Relaxed structures: amorphous SiO2/HfO2 with an oxide layer of 75% Ta and 25% Te

Each slab has the added oxide between SiO2 below and HfO2 above. Learned potentials melted, quenched and relaxed it. DFT then relaxed only its middle, for up to 12 steps.

A slab (Hf24O115Si24Ta6Te2), relaxed in r2SCAN:
171
Lattice="10.5 0 0 0 10.5 0 0 0 30" pbc="T T F"
O 3.287 2.171 5.329
O 3.533 9.895 5.273
O 1.272 0.677 5.362
O 3.229 7.18 5.623
O 9.991 2.781 5.716
O 2.45 4.68 5.84
Si 2.821 0.724 5.876
O 5.011 3.895 6.017
O 9.232 0.253 6.065
Si 0.002 1.269 6.123
O 7.404 2.807 6.172
Si 3.462 3.5 6.236
Si 3.416 8.642 6.304
Si 2.376 6.126 6.534
Si 8.826 3.444 6.644
O 8.62 5.064 6.743
O 0.836 6.633 6.696
Si 6.089 3.212 7.02
O 1.993 8.897 7.1
O 4.726 8.61 7.237
O 7.237 9.408 7.191
O 6.768 6.92 7.436
Si 8.752 9.887 7.365
O 3.221 0.674 7.482
O 9.786 8.64 7.537
Si 0.744 7.982 7.626
O 0.48 1.343 7.683
O 5.498 1.942 7.842
O 3.233 3.182 7.835
Si 7.53 5.58 7.859
Si 6.188 8.374 7.855
O 3.021 6.167 8.049
O 6.457 4.384 8.071
O 9.069 2.975 8.186
Si 3.953 1.817 8.384
O 8.807 0.345 8.684
Si 9.789 1.639 8.743
O 1.176 7.607 9.173
O 8.133 5.83 9.348
O 6.202 8.626 9.444
Si 2.622 6.881 9.477
O 3.808 1.343 9.894
O 3.77 7.915 9.985
O 10.13 1.801 10.319
O 5.828 6.359 10.639
Si 5.284 7.891 10.566
Si 7.238 5.537 10.675
O 2.491 5.84 10.683
O 6.941 3.971 10.846
O 4.019 3.695 10.91
Si 4.169 2.126 11.262
O 5.714 1.768 11.624
Si 3.117 4.787 11.719
Si 9.65 1.521 11.866
O 8.121 6.074 11.912
Te 9.449 8.618 12.011
O 5.563 8.68 11.954
Si 6.817 2.902 12.06
O 9.137 10.473 12.065
O 8.318 2.341 12.279
O 1.817 4.004 12.276
O 3.092 1.711 12.404
O 0.424 1.841 12.799
O 0.57 8.697 12.834
O 4.107 5.361 12.863
Si 1.843 2.585 13.071
O 3.122 8.581 13.099
O 6.166 3.616 13.346
Te 4.706 9.594 13.432
Si 7.915 6.41 13.506
O 8.329 8.05 13.475
Si 5.284 4.875 13.913
O 6.404 6.075 13.96
O 9.003 5.579 14.299
O 1.122 6.435 14.37
O 6.678 0.202 14.457
Ta 1.744 8.29 14.503
O 2.171 2.918 14.587
O 5.304 8.351 14.692
O 2.521 10.082 15.183
O 4.548 4.418 15.261
O 9.56 0.673 15.429
Ta 0.004 5.455 15.55
O 0.218 8.713 15.593
O 3.008 7.504 15.709
O 10.02 3.607 15.754
Ta 7.823 0.212 15.858
Si 4.522 7.952 16.104
Hf 3.08 3.481 16.27
O 4.106 1.771 16.591
O 9.76 6.637 16.672
O 5.332 6.68 16.666
O 1.616 4.958 16.823
O 7.989 9.082 16.811
Ta 2.961 0.315 16.895
Hf 10.099 2.071 16.868
O 4.386 9.324 16.947
O 7.834 1.71 17.041
O 1.608 1.858 16.996
Ta 10.127 8.585 17.409
O 1.33 9.765 17.635
O 6.947 4.162 17.997
O 3.976 4.513 18.116
Ta 5.723 5.497 18.173
O 0.92 7.43 18.404
O 9.467 10.263 18.475
O 9.554 2.992 18.631
O 8.898 7.693 18.733
Hf 2.058 5.613 18.769
O 3.407 0.093 18.877
O 3.426 7.231 18.886
O 6.277 7.25 18.941
O 6.588 0.41 18.985
Hf 7.402 2.322 18.98
Hf 7.326 9.002 19.105
Hf 2.21 8.878 19.277
O 1.97 3.676 19.481
O 5.557 2.459 19.854
O 5.452 5.29 20.063
O 0.486 5.507 20.065
Hf 4.806 0.466 20.299
Hf 3.937 3.697 20.309
Hf 9.939 0.164 20.448
Hf 0.003 3.452 20.36
Hf 9.725 7.017 20.422
Hf 4.757 7.297 20.457
O 0.606 8.999 20.465
O 5.768 9.097 20.484
O 0.678 1.646 20.589
O 8.476 1.886 20.706
O 3.145 5.578 20.831
O 8.457 9.036 20.833
O 3.397 1.869 20.934
O 8.518 5.583 20.892
O 3.352 8.903 20.906
O 4.446 0.219 22.483
O 9.698 0.209 22.497
O 4.447 3.716 22.483
O 9.7 3.711 22.5
O 4.448 7.218 22.48
O 9.699 7.213 22.5
O 1.919 0.213 22.678
O 7.172 0.223 22.69
O 1.922 3.716 22.681
O 7.173 3.719 22.688
O 1.919 7.216 22.677
O 7.176 7.221 22.689
Hf 3.039 1.966 22.964
Hf 8.29 1.969 22.984
Hf 3.038 5.468 22.964
Hf 8.29 5.469 22.984
Hf 3.038 8.966 22.962
Hf 8.29 8.972 22.983
Hf 0.457 0.212 24.077
Hf 5.698 0.221 24.072
Hf 0.459 3.713 24.079
Hf 5.7 3.72 24.071
Hf 0.458 7.214 24.079
Hf 5.7 7.221 24.069
O 4.408 1.973 24.44
O 4.407 5.473 24.438
O 4.407 8.971 24.436
O 1.609 1.963 24.496
O 6.85 1.972 24.506
O 9.667 1.963 24.453
O 1.605 5.467 24.496
O 6.847 5.471 24.501
O 9.662 5.462 24.457
O 1.607 8.961 24.496
O 6.847 8.972 24.502
O 9.663 8.97 24.456

A slab (Hf24O115Si24Ta6Te2), relaxed in r2SCAN:
171
Lattice="10.5 0 0 0 10.5 0 0 0 30" pbc="T T F"
O 6.418 1.572 5.392
O 6.151 4.342 5.418
O 4.098 6.416 5.394
O 1.29 6.825 5.438
O 9.166 7.465 5.538
O 8.534 3.008 5.565
O 7.341 9.453 5.699
O 0.769 2.7 5.964
Si 6.956 3.012 5.962
O 10.021 4.987 6.027
Si 5.498 5.743 6.026
O 6.619 6.899 5.97
O 4.811 10.078 5.957
Si 2.75 7.057 6.133
Si 6.309 0.128 6.152
Si 10.364 6.546 6.168
Si 7.791 7.989 6.252
O 2.642 0.963 6.422
Si 9.867 3.431 6.373
O 2.774 8.665 6.363
Si 3.431 10.082 6.786
Si 2.055 2.389 6.92
O 3.116 3.634 6.941
O 5.06 5.32 7.532
O 2.64 6.227 7.526
O 6.863 2.955 7.595
O 6.517 0.387 7.737
O 10.346 6.828 7.779
O 9.66 3.035 7.948
Si 3.524 4.917 7.885
O 8.091 8.083 7.86
O 3.594 10.123 8.393
O 1.585 2.335 8.479
Si 6.589 1.735 8.622
Si 9.029 7.041 8.699
O 8.13 5.674 8.873
Si 0.076 2.368 9.114
O 5.077 2.141 9.165
O 3.567 4.415 9.425
O 10.188 0.85 9.592
O 7.507 1.553 9.911
Si 4.264 9.84 9.857
Si 4.747 3.477 10.048
O 5.908 9.953 9.986
O 6.145 4.278 10.099
Si 7.059 5.598 10.108
O 6.16 6.942 10.056
O 9.448 7.58 10.143
O 10.368 3.29 10.445
O 3.989 8.326 10.404
Si 6.946 0.335 10.879
O 3.67 0.413 10.913
Si 9.898 0.186 11.058
Si 5.129 7.464 11.195
O 0.351 9.404 11.302
O 8.355 10.163 11.287
O 4.291 2.937 11.512
O 7.825 5.605 11.538
Si 10.26 7.893 11.503
O 0.93 6.746 11.722
Si 4.44 1.368 11.982
Si 9.994 2.939 11.994
O 4.597 6.17 12.005
O 6.044 0.987 12.053
O 10.193 1.34 12.175
O 5.882 8.406 12.308
O 8.525 3.341 12.534
O 0.49 3.819 12.916
Si 7.818 4.77 12.927
O 9.429 7.83 12.854
Ta 1.058 5.586 13.217
O 3.779 1.183 13.406
O 6.296 4.367 13.402
O 2.802 5.268 13.55
Ta 4.743 5.367 13.801
Si 5.997 8.419 13.934
O 8.508 5.63 14.078
O 5.352 6.974 14.427
O 7.502 8.453 14.469
O 5.108 9.569 14.575
O 0.401 6.346 14.717
Ta 9.162 7.5 14.779
Te 1.079 0.022 15.347
Ta 4.171 0.674 15.252
O 5.621 1.941 15.291
O 10.316 8.868 15.298
O 4.29 4.657 15.543
O 2.703 9.491 15.542
O 2.548 1.461 15.707
Te 7.311 2.27 16.065
O 2.885 6.915 16.532
O 8.482 7.133 16.625
O 4.733 0.02 17.028
Ta 3.188 5.182 17.034
O 0.575 0.237 17.084
O 6.753 3.705 17.057
O 1.707 4.092 17.076
O 5.594 7.462 17.117
Hf 3.849 8.626 17.174
O 7.334 1.114 17.485
Ta 7.212 7.354 17.986
O 4.486 5.048 18.49
O 7.505 9.187 18.486
O 2.358 8.783 18.575
O 2.199 2.039 18.84
O 7.246 5.575 18.763
Hf 6.021 0.189 18.86
O 10.172 2.138 18.879
O 10.171 5.59 18.91
O 2.192 5.744 18.863
O 5.113 2.072 18.95
Hf 6.077 3.881 19.004
O 4.867 9.017 18.952
O 10.284 9.043 19.034
Hf 0.915 0.411 19.067
Hf 1.027 3.796 19.071
Hf 0.889 7.307 19.325
O 7.798 7.402 20.07
O 7.636 0.493 20.214
O 7.669 3.633 20.231
Hf 3.566 2.008 20.35
Hf 8.761 5.549 20.319
Hf 8.745 9.174 20.293
Hf 8.921 2.072 20.444
Hf 3.578 5.617 20.436
Hf 3.559 8.971 20.449
O 2.397 0.2 20.477
O 2.415 3.822 20.55
O 4.917 0.283 20.799
O 10.167 0.364 20.828
O 10.164 3.832 20.846
O 4.95 3.93 20.813
O 2.269 7.348 20.764
O 4.806 7.208 20.866
O 10.11 7.251 20.899
O 3.728 2.058 22.5
O 8.978 2.058 22.503
O 3.728 5.56 22.5
O 8.978 5.559 22.502
O 3.729 9.058 22.499
O 8.978 9.056 22.502
O 1.005 2.055 22.702
O 6.257 2.057 22.698
O 1.006 5.555 22.7
O 6.257 5.556 22.697
O 1.007 9.056 22.699
O 6.256 9.058 22.696
Hf 5.146 0.308 22.984
Hf 10.395 0.303 22.987
Hf 5.145 3.808 22.983
Hf 10.394 3.804 22.988
Hf 5.144 7.307 22.982
Hf 10.394 7.304 22.987
Hf 2.481 2.055 24.087
Hf 7.731 2.056 24.087
Hf 2.482 5.554 24.087
Hf 7.731 5.556 24.087
Hf 2.483 9.053 24.086
Hf 7.73 9.056 24.086
O 1.337 0.304 24.512
O 3.779 0.306 24.456
O 6.585 0.307 24.509
O 9.027 0.305 24.46
O 1.336 3.805 24.515
O 3.777 3.807 24.455
O 6.586 3.808 24.511
O 9.027 3.808 24.461
O 1.338 7.305 24.512
O 3.778 7.307 24.458
O 6.586 7.307 24.509
O 9.027 7.307 24.462

A slab (Hf24O115Si24Ta6Te2), relaxed in r2SCAN:
171
Lattice="10.5 0 0 0 10.5 0 0 0 30" pbc="T T F"
O 2.559 4.74 5.289
O 4.433 6.752 5.303
O 5.259 4.156 5.359
O 10.474 4.151 5.626
Si 4.066 5.213 5.737
O 2.59 8.597 5.736
O 5.955 1.586 5.844
O 5.133 9.379 5.799
O 7.864 3.404 6.037
O 10.284 9.016 6.014
Si 4.122 8.143 6.142
Si 6.244 3.152 6.223
Si 1.242 4.993 6.241
O 0.971 6.608 6.272
O 7.634 10.082 6.3
Si 1.165 8.214 6.443
Si 6.064 0.06 6.457
Si 9.262 3.897 6.701
Si 8.955 9.348 6.939
O 3.843 5.244 7.336
O 9.126 5.378 7.343
O 8.441 7.936 7.513
O 4.256 7.725 7.74
O 5.896 3.523 7.769
O 1.379 4.453 7.792
O 9.848 2.943 7.916
O 5.434 0.229 7.957
O 1.408 8.662 7.976
O 6.817 6.023 8.117
Si 8.358 6.497 8.193
O 9.446 10.3 8.153
Si 3.867 6.323 8.53
Si 6.134 4.733 8.831
Si 0.545 3.571 8.89
O 2.504 6.582 9.281
Si 5.601 0.799 9.427
O 1.714 2.503 9.381
Si 1.703 7.976 9.431
O 7.221 0.967 9.537
O 4.86 5.53 9.52
Si 8.766 0.375 9.553
O 4.523 2.05 9.595
O 8.759 6.391 9.754
O 9.603 1.657 10.149
O 6.808 4.095 10.147
O 0.152 4.607 10.083
O 2.591 9.026 10.236
Si 3.048 2.22 10.279
O 0.457 7.43 10.291
O 5.058 10.167 10.438
Si 10.106 6.079 10.606
O 8.849 9.696 10.676
Si 3.59 9.92 11.106
O 2.841 0.877 11.191
O 3.05 3.435 11.386
Si 9.337 2.205 11.667
O 8.567 3.591 11.835
Si 6.999 4.001 11.752
O 9.895 5.972 12.2
O 0.328 2.438 12.256
Si 8.659 9.956 12.292
O 8.474 1.079 12.414
O 6.11 2.808 12.43
O 3.943 9.228 12.495
O 6.713 5.324 12.611
Ta 1.883 3.221 12.853
O 7.336 9.269 12.853
O 10.078 9.703 13.082
O 1.483 4.833 13.497
Hf 5.5 9.144 13.679
O 5.707 0.7 14.024
Si 6.245 2.262 13.966
O 2.536 1.975 14.079
Si 6.802 6.036 14.092
Te 10.184 5.968 14.124
O 5.798 7.291 14.085
O 8.355 6.519 14.271
O 7.676 2.553 14.581
Si 0.018 10.199 14.59
O 9.795 4.234 14.847
O 10.15 1.276 14.859
O 4.992 2.751 14.911
O 2.147 7.211 14.987
O 1.577 10.033 15.007
Ta 3.898 1.181 15.126
O 4.12 9.717 15.216
O 6.389 5.116 15.332
O 9.64 9.27 15.575
Ta 9.18 2.628 15.831
Ta 2.482 8.546 16.033
O 8.276 1.129 16.832
O 3.482 1.53 16.842
O 7.929 3.502 17.131
O 3.917 7.883 17.104
Hf 6.555 4.936 17.288
Hf 8.999 9.816 17.328
O 10.472 2.682 17.377
O 4.661 3.972 17.538
O 1.157 8.388 17.515
O 7.285 9.05 17.569
O 7.82 6.351 17.666
Te 3.972 2.618 18.579
Hf 7.791 2.136 18.73
O 2.23 3.486 18.76
O 9.508 0.742 18.943
O 1.824 0.953 18.92
O 6.162 1.023 18.868
O 10.125 6.131 18.943
O 5.681 6.196 18.893
O 2.296 6.28 18.996
Hf 4.033 7.45 18.985
Hf 7.34 7.717 19.028
O 9.412 8.574 18.981
Ta 0.554 2.388 19.185
Ta 0.761 7.647 19.273
O 6.689 3.776 19.355
O 5.478 8.708 19.583
O 9.238 3.241 19.705
O 2.674 8.704 19.703
O 4.154 3.825 20.426
Hf 2.439 4.964 20.511
Hf 9.58 5.074 20.5
Hf 6.005 10.426 20.505
Hf 5.807 5.039 20.57
Hf 9.325 10.114 20.632
Hf 2.239 10.414 20.567
O 0.79 3.813 20.658
O 0.564 9.043 20.72
O 7.638 9.057 20.71
O 7.703 6.096 20.855
O 4.118 0.697 20.974
O 7.718 1.124 20.987
O 0.546 1.155 21.035
O 4.127 6.341 21.001
O 0.744 6.381 21.073
O 2.409 5.158 22.673
O 5.91 5.159 22.674
O 9.411 5.158 22.672
O 2.41 10.407 22.675
O 5.909 10.408 22.675
O 9.412 10.408 22.675
O 2.41 2.433 22.867
O 5.91 2.434 22.869
O 9.407 2.434 22.867
O 2.409 7.685 22.865
O 5.91 7.685 22.868
O 9.409 7.684 22.867
Hf 0.658 1.318 23.157
Hf 4.159 1.318 23.158
Hf 7.659 1.319 23.158
Hf 0.658 6.569 23.155
Hf 4.159 6.57 23.155
Hf 7.659 6.57 23.156
Hf 2.41 3.904 24.256
Hf 5.91 3.905 24.256
Hf 9.409 3.905 24.256
Hf 2.41 9.154 24.257
Hf 5.91 9.155 24.258
Hf 9.411 9.154 24.258
O 0.658 5.199 24.63
O 4.158 5.199 24.63
O 7.661 5.198 24.629
O 0.66 10.449 24.632
O 4.159 10.448 24.633
O 7.659 10.447 24.632
O 0.659 2.757 24.679
O 4.16 2.758 24.682
O 7.659 2.757 24.685
O 0.66 8.007 24.681
O 4.159 8.007 24.682
O 7.66 8.006 24.683

A slab (Hf24O115Si24Ta6Te2), relaxed in r2SCAN:
171
Lattice="10.5 0 0 0 10.5 0 0 0 30" pbc="T T F"
O 8.712 0.802 5.414
O 0.924 1.578 5.528
O 3.571 0.845 5.581
O 3.072 6.178 5.569
O 9.361 3.34 5.656
O 2.744 3.464 5.669
O 6.132 10.405 5.812
O 8.337 8.736 5.855
Si 9.87 1.815 5.993
O 0.664 5.128 5.977
O 4.128 8.732 6.039
Si 2.43 1.911 6.098
O 8.807 6.131 6.065
Si 2.249 4.91 6.218
Si 7.721 10.218 6.157
Si 4.583 10.281 6.338
Si 9.651 4.77 6.399
Si 3.612 7.319 6.626
Si 8.448 7.494 6.895
O 4.711 6.505 7.504
O 9.931 1.533 7.597
O 7.008 7.413 7.589
O 2.352 7.602 7.635
O 2.51 1.845 7.725
O 2.392 4.998 7.843
O 7.852 10.403 7.77
O 4.439 0.126 7.941
O 9.295 4.494 7.972
O 9.434 7.773 8.173
O 7.606 2.42 8.266
O 6.715 4.896 8.354
Si 6.062 6.389 8.364
Si 8.604 1.15 8.451
Si 3.667 1.329 8.743
Si 7.96 3.932 8.724
Si 2.115 6.365 8.674
O 4.771 2.489 9.119
O 0.71 6.464 9.417
Si 9.78 7.152 9.624
O 5.987 7.001 9.833
O 9.162 0.818 9.934
O 3.197 6.551 9.871
O 3.05 1.268 10.234
O 8.228 3.683 10.308
O 8.819 6.06 10.343
O 2.663 3.878 10.509
Si 3.808 2.723 10.554
O 9.715 8.324 10.731
O 0.16 4.455 11.197
Si 9.072 4.698 11.23
Si 5.866 7.726 11.24
O 5.404 9.292 11.208
Si 9.724 0.631 11.437
Si 3.151 6.918 11.442
O 0.795 10.489 11.51
O 2.512 8.407 11.609
Si 1.67 4.403 11.705
O 4.689 6.868 11.984
O 7.308 7.782 11.97
Si 8.764 8.49 12.045
O 4.336 2.81 12.097
O 2.215 5.847 12.202
O 8.73 10.092 12.204
O 9.817 1.959 12.3
O 3.586 0.219 12.504
Si 5.109 10.052 12.619
O 8.538 4.671 12.752
Te 1.931 9.772 12.841
O 6.181 0.654 13.024
O 1.73 3.389 12.96
O 9.491 7.866 13.341
Ta 3.352 2.468 13.741
O 4.832 8.87 13.728
O 1.906 1.207 13.964
Hf 0.002 2.159 14.181
O 6.213 3.648 14.386
Ta 7.807 4.466 14.543
O 8.472 2.572 14.63
O 7.558 6.41 14.559
Si 9.005 7.179 14.733
O 4.508 1.36 14.824
Hf 6.675 1.517 14.796
O 3.428 3.78 15.072
O 10.043 6.026 15.095
O 10.294 0.602 15.336
O 3.924 6.611 15.301
Te 5.22 7.914 15.349
O 7.418 10.276 15.334
O 0.424 3.578 15.457
O 8.902 8.251 15.913
O 4.111 9.147 16.259
O 8.407 4.583 16.494
O 1.22 8.823 16.598
Si 8.059 9.464 16.566
Hf 4.121 0.564 16.698
Ta 3.749 4.904 16.667
Ta 10.486 4.894 16.706
O 1.819 5.641 16.668
O 2.218 0.997 16.827
O 6.024 1.504 16.84
O 5.623 4.939 16.779
Ta 0.598 0.003 16.979
O 6.787 8.843 17.398
O 9.076 10.261 17.559
Hf 1.835 7.365 17.838
O 3.436 3.641 17.978
O 10.34 6.556 17.992
Hf 7.046 4.516 18.144
O 3.719 6.461 18.136
O 0.17 3.697 18.157
O 4.558 0.318 18.605
O 7.917 2.761 18.668
O 0.663 0.03 18.86
Hf 6.42 1.514 18.921
O 5.584 3.415 19.056
O 7.079 6.252 19.061
Hf 6.749 8.234 19.276
O 2.858 8.796 19.275
O 8.636 8.265 19.586
O 7.353 10.419 19.717
O 1.586 6.821 19.762
O 2.431 1.905 20.009
Hf 0.66 3.265 20.015
Ta 3.894 3.394 20.048
Hf 10.065 6.869 20.033
Hf 9.439 10.251 19.988
Hf 3.284 0.057 20.123
O 2.319 4.438 20.191
Hf 3.583 6.835 20.179
O 5.095 8.303 20.524
O 4.912 1.608 20.625
O 10.19 1.581 20.648
O 10.195 4.959 20.626
O 4.708 5.132 20.625
O 0.101 8.723 20.739
O 3.725 3.308 22.26
O 8.98 3.326 22.259
O 3.731 6.798 22.266
O 8.983 6.826 22.258
O 3.724 10.321 22.269
O 8.977 10.315 22.267
O 6.254 3.317 22.447
O 6.256 6.814 22.449
O 1.002 3.319 22.461
O 1.01 6.82 22.458
O 1.003 10.317 22.474
O 6.249 10.318 22.463
Hf 5.133 1.569 22.75
Hf 5.134 5.064 22.744
Hf 10.39 5.072 22.745
Hf 5.141 8.563 22.747
Hf 10.39 1.569 22.752
Hf 10.39 8.567 22.757
Hf 2.474 3.315 23.849
Hf 7.718 3.322 23.84
Hf 7.724 6.817 23.84
Hf 7.721 10.319 23.848
Hf 2.473 6.811 23.851
Hf 2.475 10.315 23.857
O 3.764 1.568 24.226
O 9.01 1.576 24.214
O 3.763 5.055 24.22
O 9.01 5.076 24.211
O 3.765 8.559 24.214
O 9.013 8.568 24.223
O 1.323 1.57 24.282
O 6.571 1.575 24.273
O 1.32 5.07 24.278
O 6.569 5.068 24.269
O 1.325 8.562 24.287
O 6.574 8.565 24.271

A slab (Hf24O115Si24Ta6Te2), relaxed in r2SCAN:
171
Lattice="10.5 0 0 0 10.5 0 0 0 30" pbc="T T F"
O 4.519 5.859 5.271
O 6.736 7.377 5.41
O 4.384 8.617 5.373
O 4.951 3.143 5.606
O 8.844 5.83 5.748
O 5.227 0.574 5.808
Si 5.155 7.275 5.794
O 8.979 3.137 5.947
O 2.621 10.382 6.06
O 0.638 4.596 6.205
Si 4.517 4.554 6.262
Si 8.043 7.101 6.345
Si 4.161 9.939 6.279
O 9.036 8.365 6.407
O 8.569 0.456 6.454
O 1.422 2.11 6.515
Si 9.541 4.578 6.464
Si 5.426 1.963 6.623
Si 8.461 1.982 6.969
O 3.075 4.313 6.956
Si 1.598 0.597 7.096
Si 1.624 3.633 7.069
O 6.899 2.22 7.188
Si 9.264 9.726 7.243
O 0.322 10.137 7.288
O 5.689 4.797 7.369
O 5.017 7.252 7.421
O 7.51 6.721 7.843
O 4.37 9.854 7.919
O 4.508 1.939 7.977
O 9.303 4.631 8.098
Si 6.006 6.187 8.141
O 9.339 2.092 8.35
O 2.257 0.732 8.574
O 1.1 3.578 8.622
O 8.564 9.489 8.711
Si 3.866 0.668 8.76
Si 10.008 3.449 8.983
O 6.004 5.851 9.711
O 4.105 0.331 10.336
Si 8.867 9.714 10.275
O 9.76 3.812 10.512
O 10.23 8.846 10.481
O 8.662 0.821 10.636
O 3.851 5.039 10.631
O 6.554 2.879 10.742
O 1.49 6.559 10.663
O 2.108 9.156 11.001
Ta 5.758 4.675 11.174
Si 0.942 8.035 11.203
O 7.811 9.016 11.282
Si 2.479 5.43 11.38
Si 7.614 1.83 11.458
Si 2.955 10.458 11.451
O 7.616 5.069 11.637
O 2.278 1.409 11.732
O 1.881 3.965 11.838
Si 8.972 4.239 11.877
O 6.701 0.769 12.289
O 8.547 2.755 12.439
Si 2.755 2.764 12.505
O 4.41 3.189 12.529
Si 7.025 9.693 12.506
O 5.673 8.835 12.612
O 5.41 5.803 12.709
O 0.42 7.693 12.714
O 9.945 5.139 12.831
O 2.807 6.157 12.811
O 3.397 9.96 12.932
Si 10.111 6.571 13.584
Si 4.162 6.168 13.671
Si 4.53 9.126 13.693
O 8.633 7.172 13.91
O 7.734 9.636 13.961
O 2.702 2.539 14.122
O 4.181 7.669 14.342
Hf 4.547 3.159 14.628
O 6.592 3.363 14.577
O 4.182 5.081 14.88
O 4.917 10.126 14.888
O 0.344 6.455 15.046
Ta 8.16 8.367 15.328
O 9.167 2.095 15.761
Ta 7.37 2.483 16.03
Te 2.023 9.348 16.043
O 9.52 9.37 15.988
O 5.311 1.801 16.182
O 6.542 8.69 16.346
O 8.544 6.738 16.502
O 1.169 0.374 16.684
Ta 5.612 10.369 16.687
O 7.433 0.627 16.848
Ta 10.346 6.447 16.939
Hf 9.686 0.651 17.123
O 3.658 9.367 17.051
O 1.118 8.114 17.157
Te 5.703 6.011 17.297
O 0.257 4.752 17.397
O 7.475 3.612 17.459
O 4.61 4.54 17.571
O 5.096 7.293 18.593
O 5.397 10.32 18.591
O 9.665 2.003 18.732
O 6.757 5.555 18.813
O 9.953 7.081 18.812
O 9.594 9.968 18.782
O 2.323 2.286 19.016
O 2.332 4.771 19.073
O 2.22 10.047 19.128
O 5.847 2.606 19.274
Hf 3.932 3.538 19.314
Hf 0.633 3.655 19.29
O 2.352 7.556 19.275
Hf 3.889 8.949 19.3
O 9.234 4.501 19.421
Hf 0.617 8.78 19.433
Ta 7.523 3.723 19.521
Hf 9.329 0.827 20.488
Hf 5.843 0.933 20.548
Hf 2.266 0.982 20.604
O 4.316 5.108 20.554
Hf 2.429 6.116 20.593
Hf 9.346 6.216 20.608
Hf 5.926 6.489 20.588
O 7.516 10.457 20.586
O 0.635 5.087 20.809
O 4.121 10.341 20.782
O 7.805 2.417 20.927
O 0.523 10.273 20.91
O 0.578 2.355 20.982
O 3.981 2.37 21.038
O 7.307 4.934 20.976
O 7.656 7.492 20.966
O 4.233 7.685 21.011
O 0.454 7.595 21.074
O 2.355 1.216 22.699
O 5.847 1.214 22.7
O 9.342 1.214 22.701
O 2.351 6.473 22.674
O 5.845 6.468 22.678
O 9.343 6.469 22.675
O 2.352 3.743 22.884
O 5.847 3.741 22.894
O 9.348 3.74 22.889
O 2.354 8.999 22.872
O 5.856 8.997 22.875
O 9.351 8.998 22.873
Hf 0.6 2.628 23.181
Hf 4.099 2.625 23.186
Hf 7.596 2.627 23.187
Hf 0.602 7.883 23.152
Hf 4.103 7.88 23.154
Hf 7.602 7.879 23.156
Hf 2.351 5.221 24.263
Hf 5.847 5.221 24.27
Hf 9.349 5.221 24.265
Hf 2.355 10.459 24.276
Hf 5.854 10.459 24.279
Hf 9.352 10.458 24.278
O 0.598 6.513 24.624
O 4.097 6.513 24.631
O 7.596 6.513 24.633
O 0.601 1.254 24.651
O 4.101 1.253 24.66
O 7.596 1.255 24.661
O 0.601 4.073 24.699
O 4.096 4.071 24.706
O 7.599 4.073 24.704
O 0.603 9.31 24.69
O 4.105 9.309 24.69
O 7.606 9.31 24.695
